Relaxed structures from a DFT study of the gas-phase oxidative addition Ru(PhEt) + CH3CH2I → Ru(C2H5)(PhEt)I; PhEt: ethylbenzene

They can include metastable forms and fragments. Learned potentials proposed many of the starting structures.

A free molecule (8 C, 10 H and 1 Ru atoms, triplet), relaxed in ωB97X-D3(BJ):
19
pbc="F F F"
Ru -1.006 0.213 1.995
C 0.13 0.744 -2.551
H 1.195 0.962 -2.373
H 0.049 -0.325 -2.807
H -0.198 1.33 -3.424
C -0.708 1.073 -1.311
H -0.634 2.148 -1.082
H -1.773 0.869 -1.513
C -0.274 0.279 -0.101
C -0.824 -1.018 0.156
H -1.604 -1.41 -0.502
C -0.369 -1.798 1.261
H -0.801 -2.783 1.446
C 0.655 -1.295 2.117
H 1.005 -1.892 2.961
C 1.213 -0.007 1.869
H 1.996 0.384 2.523
C 0.755 0.771 0.764
H 1.191 1.755 0.573

A free molecule (8 C, 10 H and 1 Ru atoms, singlet), relaxed in ωB97X-D3(BJ):
19
pbc="F F F"
Ru 0.223 -1.835 1.264
C 0.273 1.138 -2.391
H -0.788 1.424 -2.315
H 0.55 1.133 -3.458
H 0.864 1.921 -1.889
C 0.518 -0.23 -1.746
H -0.064 -1.004 -2.273
H 1.579 -0.51 -1.85
C 0.145 -0.245 -0.281
C 1.101 0.127 0.718
H 2.123 0.373 0.419
C 0.735 0.173 2.097
H 1.477 0.451 2.849
C -0.597 -0.145 2.493
H -0.879 -0.113 3.548
C -1.559 -0.512 1.506
H -2.58 -0.76 1.805
C -1.191 -0.554 0.128
H -1.933 -0.832 -0.625

A free molecule (10 C, 15 H, 1 I and 1 Ru atoms, singlet), relaxed in ωB97X-D3(BJ):
27
pbc="F F F"
Ru 0.095 0.107 -0.867
C -1.918 -0.086 -1.234
H -2.335 -1.066 -0.968
H -2.555 0.744 -0.913
C -1.377 0.027 -2.616
H -1.718 0.909 -3.175
H -1.416 -0.886 -3.225
H -0.207 0.303 -2.627
C -0.895 0.87 2.746
H -1.07 1.613 3.539
H -1.537 1.127 1.889
H -1.207 -0.109 3.142
C 0.572 0.886 2.325
H 1.219 0.59 3.17
H 0.855 1.914 2.052
C 0.905 0 1.146
C 1.986 0.372 0.268
H 2.496 1.319 0.449
C 2.307 -0.374 -0.874
H 3.09 -0.036 -1.554
C 1.494 -1.504 -1.198
H 1.655 -2.037 -2.138
C 0.475 -1.947 -0.312
H -0.136 -2.814 -0.569
C 0.183 -1.187 0.858
H -0.659 -1.474 1.487
I -0.303 2.739 -0.802

The reactants' complex (10 C, 15 H, 1 I and 1 Ru atoms, triplet), relaxed in ωB97X-D3(BJ):
27
pbc="F F F"
Ru -0.145 1.085 -0.233
C 0.355 -2.569 -0.558
H -0.156 -2.16 0.327
H -0.359 -2.531 -1.396
H 0.597 -3.627 -0.371
C 1.619 -1.761 -0.858
H 2.316 -1.846 -0.008
H 2.142 -2.196 -1.729
C 1.363 -0.293 -1.124
C 2.009 0.718 -0.347
H 2.69 0.421 0.455
C 1.764 2.102 -0.59
H 2.256 2.858 0.026
C 0.87 2.498 -1.625
H 0.673 3.556 -1.808
C 0.227 1.501 -2.406
H -0.476 1.793 -3.189
C 0.477 0.121 -2.161
H -0.041 -0.632 -2.759
C -1.711 -0.269 3.006
H -0.74 0.163 2.713
H -1.717 -1.326 2.7
H -1.796 -0.224 4.105
C -2.852 0.497 2.366
H -2.872 1.552 2.666
H -3.835 0.047 2.564
I -2.657 0.522 0.235

A free molecule (8 C, 10 H and 1 Ru atoms, triplet), relaxed in ωB97X-V:
19
pbc="F F F"
Ru -0.979 0.193 1.983
C 0.129 0.745 -2.554
H 1.196 0.963 -2.378
H 0.048 -0.325 -2.811
H -0.2 1.331 -3.428
C -0.708 1.074 -1.313
H -0.633 2.151 -1.085
H -1.774 0.871 -1.516
C -0.274 0.279 -0.101
C -0.825 -1.018 0.156
H -1.608 -1.41 -0.501
C -0.371 -1.798 1.263
H -0.805 -2.785 1.45
C 0.652 -1.294 2.122
H 1.003 -1.892 2.968
C 1.212 -0.005 1.873
H 1.995 0.387 2.529
C 0.755 0.772 0.765
H 1.19 1.76 0.577
